Relaxed structures: amorphous La61Y39 oxide

A learned potential made each cell by melting and quenching, and DFT then relaxed it at 0 K.

A cell of the glass, with its volume free (La24O60Y16), relaxed in r2SCAN+rVV10:
100
Lattice="11.8772 0 0 0 11.8772 0 0 0 11.8772" pbc="T T T"
O 5.09 2.604 0.061
La 3.001 11.262 0.231
La 9.292 2.851 0.468
O 3.113 6.606 0.497
O 7.835 0.632 0.636
O 5.029 9.811 0.665
O 6.533 6.81 0.866
O 10.619 9.794 1.065
O 1.832 9.587 1.289
O 7.292 3.853 1.491
O 0.472 6.944 1.476
O 9.3 7.023 1.579
La 0.654 2.522 1.758
O 1.873 0.533 1.919
Y 6.119 1.964 1.912
O 4.675 0.251 2.043
O 10.503 3.563 2.292
Y 2.461 7.633 2.365
La 0.3 10.876 2.653
La 8.718 11.428 2.666
O 10.729 0.8 2.834
La 7.922 5.736 2.841
Y 10.792 7.937 2.791
Y 5.207 10.204 3
O 7.78 1.579 3.441
O 4.951 2.71 3.626
Y 3.257 1.055 3.715
O 1.894 2.846 3.709
O 3.899 8.677 3.745
O 7.2 10.094 3.695
O 2.998 6.072 3.925
O 0.922 8.351 3.959
O 10.104 9.842 4.003
Y 9.837 2.458 4.078
O 6.713 7.143 4.203
O 9.764 6.883 4.434
O 8.458 4.173 4.614
Y 3.504 4.071 4.672
O 4.272 11.266 4.81
O 1.166 11.711 4.772
Y 4.782 7.113 5.144
La 8.216 8.574 5.173
La 6.721 2.889 5.313
Y 1.263 6.583 5.326
La 2.38 9.873 5.434
O 9.457 0.981 5.787
O 10.982 3.235 5.794
O 3.497 2.001 5.925
O 5.239 4.99 5.88
La 10.828 11.101 5.956
O 1.969 4.655 6.173
La 9.796 5.253 6.225
La 1.194 2.469 6.491
O 2.825 7.58 6.465
La 4.721 0.421 7.04
O 5.866 8.015 7.005
O 6.698 1.514 7.105
O 11.826 6.442 7.07
O 9.293 9.638 7.127
O 0.514 9.768 7.137
O 3.049 10.808 7.544
Y 9.788 2.066 7.646
O 8.717 6.835 7.619
O 8.144 3.842 7.658
O 11.782 0.927 8.028
La 6.236 5.665 8.033
La 10.95 8.261 8.19
La 2.116 5.528 8.367
La 3.809 8.737 8.416
O 11.037 3.667 8.573
O 2.124 3.247 8.73
La 7.565 8.781 8.673
Y 1.282 11.146 8.869
Y 6.978 2.393 9.096
O 4.112 6.586 9.213
O 5.346 3.906 9.362
O 5.217 0.953 9.505
O 8.797 1.153 9.479
O 5.559 9.655 9.578
La 9.812 5.247 9.693
O 11.44 10.147 9.851
Y 0.398 2.535 10.093
O 0.801 6.564 10.065
O 6.974 6.95 10.071
Y 3.683 2.491 10.238
O 2.133 0.781 10.322
O 9.923 7.6 10.311
O 2.371 9.614 10.26
O 8.069 3.96 10.62
O 8.03 9.909 10.87
La 9.883 11.466 10.905
La 6.231 11.345 11.103
O 11.133 4.217 11.331
La 4.848 7.782 11.41
La 0.424 8.627 11.413
O 1.93 3.406 11.626
La 6.096 4.717 11.6
O 11.163 1.37 11.688
Y 8.352 7.893 11.789
Y 1.154 5.451 11.875

A cell of the glass, with its volume free (La25O60Y15), relaxed in r2SCAN+rVV10:
100
Lattice="11.8526 0 0 0 11.8526 0 0 0 11.8526" pbc="T T T"
O 10.299 1.992 0.179
La 7.816 6.37 0.221
O 2.464 5.875 0.343
O 2.857 11.724 0.28
O 3.133 8.762 0.597
La 4.861 10.246 0.783
O 2.199 2.968 0.979
O 8.746 11.846 1.192
La 6.529 2.754 1.515
O 11.706 6.378 1.541
O 0.417 9.221 1.478
Y 0.615 4.336 1.706
O 0.499 0.825 1.875
O 5.332 0.369 2.094
La 2.092 7.367 2.074
O 8.585 7.736 2.072
La 3.206 1.391 2.317
Y 10.069 1.43 2.303
O 7.119 5.237 2.268
La 8.101 10.028 2.328
O 5.806 9.316 2.656
O 10.889 3.422 2.865
Y 10.688 7.879 2.865
O 8.161 2.429 3.202
O 5.098 3.15 3.249
La 0.564 10.838 3.219
La 6.237 7.144 3.379
O 10.161 9.967 3.446
O 3.946 6.856 3.512
La 9.093 4.708 3.583
O 1.36 4.895 3.732
O 2.909 10.723 3.696
O 0.769 8.062 4.069
La 3.599 4.63 4.334
La 5.265 11.126 4.337
O 10.982 0.727 4.391
O 2.712 2.277 4.539
O 10.174 6.482 4.523
O 7.471 10.312 4.659
La 0.486 2.642 4.841
La 2.84 8.584 5.12
La 6.749 2.752 5.204
Y 0.3 6.179 5.442
O 6.784 6.765 5.581
La 9.521 11.094 5.558
O 8.695 4.039 5.778
O 4.885 9.322 5.856
O 5.456 0.937 6.028
O 4.838 4.016 6.204
O 2.415 6.457 6.164
O 8.198 1.121 6.422
O 11.706 4.233 6.351
Y 7.078 8.833 6.44
O 9.237 9.003 6.729
La 3.642 2.039 6.949
O 1.227 2.057 7.086
O 2.032 9.393 7.171
La 9.042 5.954 7.254
La 9.78 2.441 7.432
O 11.481 7.077 7.513
La 5.428 5.984 7.589
O 10.677 11.37 7.615
O 6.362 10.373 7.88
Y 4.093 9.884 7.994
Y 6.825 0.621 8.076
Y 1.778 7.337 8.133
O 7.251 4.759 8.214
O 3.293 0.052 8.287
O 7.101 7.664 8.349
La 0.875 0.229 8.426
Y 0.622 3.771 8.532
O 3.961 7.685 8.501
La 10.61 9.177 8.496
O 10.269 4.456 8.623
O 5.328 2.069 8.678
O 8.343 2.062 9.271
O 11.288 2.045 9.357
O 1.826 5.432 9.371
Y 6.919 9.414 9.82
O 2.244 2.327 9.883
Y 6.443 3.563 9.851
O 4.897 5.219 10.032
O 1 8.448 10.033
O 9.072 9.744 10.112
O 4.528 9.913 10.184
O 6.81 11.685 10.327
La 4.253 0.735 10.366
Y 9.794 3.688 10.644
O 0.148 11.508 10.618
La 9.229 0.194 10.77
La 4.113 7.37 10.764
Y 3.092 4.066 11.006
O 9.716 5.981 10.989
La 0.097 6.417 10.993
O 0.132 4.069 11.289
Y 0.629 1.694 11.525
O 4.924 2.719 11.519
O 7.749 3.965 11.577
O 6.242 8.152 11.613
Y 1.411 10.018 11.597

A cell of the glass, with its volume free (La24O60Y16), relaxed in r2SCAN+rVV10:
100
Lattice="11.8106 0 0 0 11.8106 0 0 0 11.8106" pbc="T T T"
O 5.179 9.257 0.004
O 11.663 1.179 0.241
O 0.933 7.799 0.316
O 11.151 10.065 0.526
O 8.202 0.114 0.605
O 9.84 6.458 0.596
O 2.209 11.246 0.639
La 7.392 7.642 0.687
La 0.526 5.61 0.895
Y 3.586 7.652 0.927
O 6.993 4.451 1.003
O 4.987 0.378 1.095
La 6.781 1.956 1.336
O 5.377 6.56 1.296
O 9.297 2.722 1.37
O 1.664 3.061 1.531
O 2.536 6.028 1.841
Y 9.09 4.835 1.876
La 9.416 10.516 2.011
La 1.163 9.652 2.053
La 2.986 1.106 2.383
La 11.435 2.031 2.456
O 7.557 9.121 2.611
O 4.939 2.939 2.774
O 11.075 4.504 2.79
O 3.456 9.045 2.811
La 5.557 10.536 2.792
La 5.76 5.116 3.111
O 1.156 11.75 3.241
O 7.09 0.693 3.52
La 2.533 4.516 3.533
O 11.262 9.374 3.546
O 10.217 0.307 3.616
O 7.999 5.886 3.585
O 4.202 0.134 4.035
O 1.172 2.76 4.402
O 4.474 6.447 4.647
O 1.101 5.867 4.738
La 7.525 8.107 4.829
Y 8.725 1.018 5.038
La 5.376 1.904 4.99
Y 0.025 11.148 5.019
Y 11.419 4.165 5.087
La 11.395 7.608 5.124
O 5.682 9.49 5.064
La 3.55 8.475 5.154
O 9.452 3.032 5.268
O 3.73 3.617 5.336
O 6.445 3.953 5.413
Y 8.318 4.954 5.706
O 9.384 8.747 5.893
O 10.353 5.784 6.082
O 0.849 9.207 6.243
O 10.146 11.754 6.441
Y 2.2 2.564 6.461
O 6.923 6.613 6.51
O 1.152 0.544 6.631
O 7.103 1.061 6.67
La 4.809 5.246 6.735
O 0.19 3.352 7.116
La 5.779 10.891 7.057
O 4.033 1.165 7.183
O 3.637 9.83 7.21
Y 11.147 1.383 7.814
O 8.579 4.88 7.938
O 3.579 7.059 7.916
La 9.712 9.78 7.952
O 3.114 3.844 8.068
Y 1.56 8.559 8.246
Y 2.606 11.62 8.164
O 7.281 9.264 8.303
La 7.788 2.797 8.364
La 10.892 5.113 8.516
O 0.856 6.605 8.518
Y 7.773 6.861 8.546
O 5.957 4.434 8.939
O 9.976 2.818 9.126
La 4.732 2.371 9.242
O 9.761 7.351 9.15
O 0.671 0.777 9.342
Y 2.535 5.469 9.398
La 4.8 8.439 9.413
O 11.633 9.488 9.38
O 5.288 11.08 9.355
O 9.298 11.719 9.357
O 2.571 9.927 9.818
O 3.169 0.984 10.091
O 6.575 6.971 10.346
O 7.026 1.893 10.408
O 0.716 4.603 10.537
La 7.414 10.91 10.452
O 3.786 6.726 10.719
O 3.763 3.809 10.825
Y 0.638 11.009 10.83
La 1.633 2.51 11.034
La 9.64 1.616 11.111
Y 5.478 5.174 11.147
Y 10.663 8.195 11.065
Y 4.015 11.109 11.254
O 8.678 9.179 11.487

A cell of the glass, with its volume free (La25O60Y15), relaxed in r2SCAN+rVV10:
100
Lattice="11.8227 0 0 0 11.8227 0 0 0 11.8227" pbc="T T T"
O 6.545 0.008 0.123
O 10.124 0.77 0.095
La 8.633 7.468 0.419
O 3.877 10.029 0.45
O 10.949 6.451 0.694
Y 0.857 7.734 0.774
O 0.847 3.628 1.146
Y 10.765 10.648 1.079
O 2.716 6.776 1.234
La 6.364 4.691 1.261
O 4.422 1.826 1.417
La 8.147 1.496 1.459
Y 4.546 8.116 1.453
O 0.967 11.669 1.579
Y 5.098 11.435 1.678
Y 10.617 4.567 1.864
La 2.124 1.764 2.02
O 11.781 9.019 2.331
O 8.43 5.561 2.394
O 5.367 6.406 2.582
O 8.792 8.456 2.697
O 5.907 9.496 2.741
O 9.61 11.651 2.683
O 9.74 2.756 2.834
O 6.922 3.122 2.85
O 6.562 0.324 3.162
O 3.35 8.966 3.276
Y 1.538 10.192 3.346
O 3.402 0.009 3.51
O 11.491 5.459 3.69
La 8.053 10.413 3.783
La 7.007 7.188 3.933
La 5.261 2.098 3.998
O 0.899 2.215 3.995
La 10.647 7.639 4.016
La 10.663 1.142 4.322
La 8.443 4.039 4.478
La 3.093 7.089 4.579
Y 4.774 10.208 4.611
O 1.008 8.468 4.881
O 3.401 3.229 5.043
O 0.652 11.395 4.983
La 0.877 4.219 5.237
O 8.71 6.249 5.317
O 5.273 6.395 5.536
O 9.847 9.299 5.517
O 6.629 9.248 5.562
La 2.36 1.143 5.654
O 10.184 3.019 5.704
O 8.372 0.093 5.813
O 6.481 3.112 5.757
O 4.769 0.177 6.051
O 3.803 8.896 6.143
O 2.332 5.764 6.32
La 0.146 9.79 6.641
La 4.622 4.431 6.913
O 0.922 2.785 7.049
Y 8.349 9.942 7.045
La 6.903 1.229 7.122
Y 5.571 7.858 7.148
La 9.078 6.456 7.674
O 2.019 0.289 7.785
Y 10.609 2.703 7.82
O 11.458 7.459 7.751
La 3.739 10.648 7.918
O 7.546 8.153 8.102
La 2.094 7.154 8.285
O 10.175 10.412 8.256
O 4.311 6.239 8.388
O 8.565 2.068 8.649
O 4.075 2.764 8.645
O 7.041 5.14 8.581
O 1.67 9.419 8.647
O 7.275 11.201 8.604
O 10.047 4.557 8.679
Y 1.952 2.184 8.913
O 4.795 8.841 8.993
O 11.388 1.37 9.398
La 11.035 8.804 9.708
La 9.279 0.114 9.843
O 4.364 11.66 9.941
O 0.954 3.893 10.037
Y 8.246 3.927 10.033
Y 5.821 6.293 10.037
O 9.665 7.011 10.053
Y 11.169 5.442 10.382
La 6.162 10.008 10.429
O 1.199 6.74 10.52
La 4.977 1.952 10.845
La 2.24 10.982 10.994
O 2.164 1.55 11.172
O 4.7 4.74 11.251
O 7.531 5.584 11.328
O 9.387 9.748 11.332
Y 11.679 2.258 11.376
O 7.084 2.764 11.498
O 10.104 3.821 11.505
O 0.479 9.596 11.498
La 2.469 4.891 11.634
O 6.144 7.933 11.647

A cell of the glass, with its volume free (La24O60Y16), relaxed in r2SCAN+rVV10:
100
Lattice="11.6804 0 0 0 11.6804 0 0 0 11.6804" pbc="T T T"
O 2.805 9.205 0.045
O 3.268 6.034 0.128
O 7.518 11.317 0.151
O 10.478 11.152 0.279
Y 0.681 10.02 0.366
La 6.959 1.916 0.459
O 11.568 3.659 0.471
O 2.63 3.072 0.555
O 5.282 7.927 0.848
O 9.478 5.813 1.085
La 5.868 10.018 1.129
Y 3.418 0.95 1.285
La 4.467 4.296 1.447
La 7.191 6.615 1.421
O 8.72 8.686 1.387
Y 10.711 7.457 1.758
O 7.083 4.204 1.931
O 0.906 6.193 1.858
La 2.925 7.513 1.883
La 9.527 3.641 1.997
O 10.829 1.625 2.174
O 5.14 1.989 2.19
Y 1.061 2.959 2.261
La 9.233 11.147 2.377
O 4.134 10.913 2.46
O 7.953 1.386 2.595
O 0.622 9.418 2.562
O 4.933 6.223 2.844
O 2.128 1.196 3.152
O 2.71 4.291 3.309
O 6.847 10.135 3.322
La 2.385 10.633 3.849
La 6.053 0.539 3.895
O 0.084 3.694 4.036
O 10.557 7.015 3.957
Y 6.907 3.968 4.132
O 9.066 4.126 4.276
Y 0.742 5.746 4.262
O 2.333 7.31 4.319
Y 4.017 5.587 4.661
O 9.658 10.515 4.657
O 7.132 6.084 4.795
La 6.244 8.272 4.994
La 10.206 2.176 5.109
La 2.631 2.62 5.125
La 11.197 8.938 5.077
O 4.232 9.566 5.242
O 4.989 3.733 5.294
O 7.364 2.131 5.39
O 4.266 1.007 5.529
La 9.202 5.75 5.992
O 2.282 4.882 6.147
O 1.709 10.371 6.085
O 4.531 6.908 6.318
O 0.788 2.075 6.394
O 11.563 6.548 6.483
La 2.643 8.114 6.532
Y 5.815 2.125 6.845
O 7.727 8.423 6.752
O 9.913 0.722 6.893
O 10.025 3.679 6.933
Y 8.748 10.524 6.852
Y 4.065 10.995 6.888
O 6.257 11.453 7.035
O 10.723 9.552 7.237
La 0.405 0.077 7.744
La 0.457 4.194 7.706
Y 3.644 5.361 7.913
O 4.694 3.491 8.223
O 8.08 5.158 8.338
O 2.945 0.588 8.417
La 9.113 2.052 8.606
O 2.463 7.158 8.653
Y 7.335 7.332 8.681
O 4.209 9.714 8.721
La 11.656 7.939 8.941
O 6.804 2 8.958
O 5.365 6.192 8.959
O 8.607 11.142 8.991
O 11.36 1.871 9.296
O 2.25 4.207 9.342
O 9.353 7.567 9.435
La 6.347 11.197 9.416
Y 6.375 4.313 9.519
O 0.847 10.135 9.569
O 11.609 5.617 9.671
La 3.457 2.395 9.918
O 6.691 8.935 10.116
Y 2.861 10.784 10.085
La 4.33 7.741 10.335
La 9.49 5.309 10.471
La 9.07 9.554 10.844
O 7.222 5.878 10.954
O 9.006 2.771 11.141
O 5.294 3.324 11.145
O 4.618 0.222 11.173
Y 1.376 5.038 11.278
O 11.251 8.272 11.422
Y 11.185 1.52 11.457
O 1.62 0.425 11.635

A cell of the glass, with its volume free (La24O60Y16), relaxed in r2SCAN+rVV10:
100
Lattice="11.961 0 0 0 11.961 0 0 0 11.961" pbc="T T T"
O 10.385 2.218 0.105
O 8.72 4.75 0.082
La 9.124 6.943 0.246
O 3.844 11.619 0.156
O 1.179 4.607 0.355
La 6.359 4.047 0.561
O 6.92 11.769 0.739
La 6.567 9.5 1.009
La 9.111 0.372 1.156
O 1.059 1.657 1.228
La 3.36 1.313 1.646
La 3.091 9.46 1.567
La 11.331 3.668 1.743
O 11.007 10.742 1.782
La 2.678 5.318 2.045
O 8.486 8.248 2.086
O 6.615 5.237 2.437
O 3.016 7.414 2.531
O 3.994 3.44 2.819
O 2.355 11.347 2.764
O 5.247 9.407 2.994
O 10.378 1.919 3.171
La 0.227 0.318 3.251
O 1.006 4.367 3.34
Y 9.911 9.519 3.276
O 8.506 11.369 3.322
O 10.021 4.871 3.388
La 8.299 6.517 3.813
Y 5.429 4.605 4.174
O 10.655 7.655 4.241
O 5.134 0.364 4.415
Y 6.562 10.581 4.408
Y 4.106 7.747 4.45
Y 2.466 3.226 4.633
O 3.355 5.531 4.574
Y 9.454 3.205 4.741
O 6.067 6.652 4.718
O 1.749 1.229 4.825
O 7.278 3.387 4.819
O 11.156 10.698 4.828
La 0.022 5.84 4.96
La 3.129 11.261 4.985
O 2.511 9.083 5.117
O 8.489 9.466 5.134
Y 9.344 11.685 5.48
Y 6.09 1.814 5.72
O 4.309 3.115 5.851
O 5.381 9.616 5.962
O 8.51 6.864 6.109
O 10.37 4.635 6.242
O 7.284 0.011 6.288
O 9.98 1.674 6.345
O 1.333 3.936 6.367
La 10.291 8.591 6.425
Y 6.449 7.572 6.686
O 4.135 7.288 6.764
O 0.88 6.96 6.907
La 3.035 5.391 7.174
Y 2.408 8.757 7.241
O 2.274 11.271 7.286
O 9.814 10.788 7.608
La 11.514 3.22 7.732
Y 8.988 5.617 7.814
La 3.374 1.736 7.913
O 6.019 1.93 7.927
Y 5.652 10.611 7.954
La 0.064 11.459 8.094
O 6.699 5.902 8.206
La 8.376 1.108 8.308
O 8.419 3.551 8.443
O 9.882 7.567 8.453
O 6.785 8.827 8.466
O 0.568 9.288 8.52
O 4.039 3.789 8.672
O 4.022 9.205 8.792
Y 6.227 3.906 9.002
O 4.304 0.083 9.167
O 10.661 1.693 9.328
O 10.753 4.876 9.3
O 1.596 2.43 9.399
O 2.355 6.117 9.381
La 0.117 7.022 9.396
O 7.174 11.414 9.4
La 8.734 9.525 9.613
La 5.366 7.514 9.988
La 2.848 10.47 10.287
O 0.616 11.544 10.41
Y 9.396 3.413 10.493
La 2.908 4.238 10.637
O 7.28 2.601 10.711
La 5.733 0.733 10.922
O 5.307 5.216 10.86
Y 0.293 1.594 11.016
O 10.705 8.126 11.121
O 7.464 8.087 11.188
O 9.598 10.961 11.278
O 4.712 8.883 11.75
O 1.598 9.2 11.828
Y 11.56 10.024 11.753
O 4.416 2.622 11.882
